Relaxed surfaces of TiGeF6 (P1)

Miller indices refer to the conventional cell with roughly a = 5.0 Å, b = 6.2 Å, c = 7.7 Å, alpha = 86.9°, beta = 75.9°, gamma = 85.9°. A slab's termination, or an adsorbate's site, needn't be the most stable one. Unless it was free, the lattice is the bulk crystal's, which may come from another functional.

A (001) slab (24 F, 4 Ge and 4 Ti atoms), relaxed in r2SCAN with the first 14 atoms held:
32
Lattice="4.9806 0 0 0.4505 6.2121 0 0 0 28.9718" pbc="T T F"
F 2.788 3.958 11.796
F 3.395 1.404 12.096
Ti 4.256 3.204 12.44
F 5.181 4.707 12.634
Ge 1.871 0.412 12.73
F 0.88 2.062 12.79
F 3.73 3.077 14.13
F 4.399 0.216 14.841
F 2.217 1.251 15.94
Ge 1.591 4.093 16.289
Ti 3.774 0.568 16.468
F 3.273 4.985 16.51
F 4.592 2.104 16.784
F 0.756 5.632 17.138
F 2.964 6.064 7.361
F 0.338 0.956 8.461
Ge 4.684 3.821 8.816
Ti 1.892 0.264 8.957
F 1.4 4.675 9.048
F 2.709 1.816 9.225
F 3.868 5.343 9.672
F 4.925 3.063 10.531
F 1.357 0.282 10.917
F 1.852 3.398 18.038
F 3.22 0.528 18.408
F 4.69 4.239 19.336
F 0.335 1.654 19.493
Ti 1.18 3.462 19.955
Ge 3.82 0.694 20.189
F 2.801 2.327 20.25
F 2.055 4.977 20.276
F 0.632 3.145 21.602

A (01-1) slab (36 F, 6 Ge and 6 Ti atoms), relaxed in r2SCAN with the first 22 atoms held:
48
Lattice="4.9806 0 0 -2.3377 9.9157 0 0 0 28.6374" pbc="T T F"
F 4.169 3.236 11.747
F 1.987 1.728 11.81
F 4.361 0.531 11.901
F -0.481 6.031 11.893
F 2.107 7.155 11.877
F -0.728 8.694 12.043
Ge 1.64 4.703 13.279
Ge -0.977 9.517 13.728
F -1.812 7.868 14.335
F 0.705 8.766 14.257
F 3.5 1.898 14.375
F 3.165 4.532 14.443
F 1.105 6.162 14.365
F 0.649 3.576 14.486
Ti 4.026 3.093 15.578
Ti 1.657 7.622 15.641
F 2.282 9.081 16.441
F 0.099 7.573 16.503
F -0.03 1.961 16.587
F 2.558 3.085 16.57
F 2.474 6.377 16.594
F -0.278 4.624 16.737
F 1.547 1.554 7.484
Ge 1.05 2.983 8.399
Ge 1.193 8.817 8.651
F 2.602 2.859 9.535
F 0.052 1.849 9.616
F 3.07 6.055 9.628
F 2.915 0.277 9.724
F 2.723 8.648 9.745
F 0.226 7.637 9.773
Ti -1.398 7.168 10.91
Ti 3.545 1.79 10.969
Ge 2.144 0.662 17.987
Ge -0.467 5.346 18.509
F 1.222 4.604 18.906
F 3.698 3.699 19.02
F 3.632 0.263 19.122
F 1.647 2.027 19.13
F -1.271 9.438 19.178
F 1.376 7.504 19.465
Ti 2.25 8.79 20.275
Ti 2.192 3.562 20.417
F 2.821 5.08 21.049
F 0.631 3.504 21.214
F -1.518 7.902 21.163
F 3.057 2.359 21.338
F 1.352 9.421 21.618

A (100) slab (36 F, 6 Ge and 6 Ti atoms), relaxed in r2SCAN with the first 24 atoms held:
48
Lattice="6.2284 0 0 0.4198 7.7192 0 0 0 30.2506" pbc="T T F"
Ti 0.36 1.198 12.237
F 4.09 4.087 12.171
F 3.28 6.594 12.582
F 1.951 1.675 12.844
F 1.586 4.568 12.866
F 0.474 7.495 13.259
Ti 3.444 5.078 13.49
F 5.553 2.232 13.619
F 5.01 5.462 14.232
F 3.365 3.384 14.616
Ge 4.079 1.636 14.74
F 2.421 5.823 15.038
F 1.289 1.497 15.63
F 0.673 4.145 16.057
Ge 0.847 6.032 16.128
F 5.09 2.239 16.252
F 4.451 5.285 16.992
Ti 0.721 2.396 17.058
F 3.22 0.073 17.403
F 2.312 2.873 17.665
F 1.946 5.766 17.687
F 0.415 0.974 18.08
Ti 3.804 6.276 18.311
F 5.914 3.43 18.44
F 3.116 3.019 7.399
F 2.767 5.532 7.967
Ti 3.223 4.052 8.8
F 5.235 1.514 8.886
F 4.892 4.434 9.215
Ge 3.934 0.682 9.725
F 3.024 2.433 9.903
F 1.966 4.667 10.174
F 0.919 0.312 10.809
F 0.295 2.986 11.267
Ge 0.435 4.851 11.363
F 4.746 1.061 11.462
F 5.35 6.592 19.114
F 3.681 4.554 19.45
Ge 4.595 2.932 19.74
F 2.789 7.025 19.856
F 1.442 2.32 20.505
F 5.727 3.853 20.996
Ge 1.341 7.534 21.014
F 1.4 5.442 21.603
Ti 1.352 3.608 21.763
F 3.094 3.521 22.068
F 2.054 0.18 22.295
F 0.707 3.032 23.266

A (102) slab (48 F, 8 Ge and 8 Ti atoms), relaxed in r2SCAN with the first 32 atoms held:
64
Lattice="6.2284 0 0 -0.3008 11.0137 0 0 0 29.897" pbc="T T F"
F 4.15 5.185 11.653
F 0.174 9.521 11.783
Ge 0.546 6.302 11.889
F 5.149 0.719 12.008
F 3.425 2.704 12.219
F 1.646 4.809 12.41
Ti 0.78 0.09 12.535
Ti 3.503 4.509 13.158
F 2.07 10.802 13.245
F 0.732 1.811 13.582
F 5.07 4.045 13.853
F 3.339 6.037 14.047
Ge 4.198 9.123 14.128
F 5.672 10.393 14.108
F 1.408 8.277 14.436
F 2.481 3.514 14.559
F 4.51 1.543 15.032
F 0.534 5.88 15.162
Ge 0.907 2.661 15.268
F 5.209 8.091 15.387
F 3.484 10.077 15.598
F 2.006 1.168 15.789
Ti 0.84 7.462 15.913
Ti 3.864 0.868 16.537
F 2.431 7.16 16.624
F 0.792 9.183 16.961
F 5.43 0.404 17.232
F 3.699 2.395 17.425
Ge 4.558 5.482 17.507
F 6.033 6.752 17.487
F 1.769 4.636 17.815
F 2.54 10.886 17.937
Ge 3.898 5.537 7.37
F 5.141 6.768 7.526
F 0.969 4.589 7.676
F 0.068 2.156 8.373
F 3.088 8.867 8.352
F 4.781 4.369 8.655
F 3.003 6.343 8.955
Ti 0.396 3.724 9.103
F 1.989 3.401 9.823
Ti 3.339 8.041 9.866
F 5.026 7.719 10.21
F 0.376 5.442 10.25
Ge 4.152 1.753 10.733
F 5.606 3.01 10.732
F 3.154 9.491 10.877
F 1.366 0.925 11.092
F 2.104 7.211 11.13
Ge 0.975 10.018 18.65
F 5.62 4.504 18.786
F 4.684 8.928 18.904
F 3.821 6.423 18.957
F 2.064 8.506 19.133
F 0.815 2.271 19.211
Ti 1.241 3.96 19.365
F 2.853 3.8 20.036
Ti 3.763 8.075 20.166
F 0.699 4.918 20.907
F 5.153 7.435 21.059
F 2.498 6.886 21.159
F 3.383 9.435 21.219
Ge 1.336 6.074 22.47
F 2.542 4.884 22.882
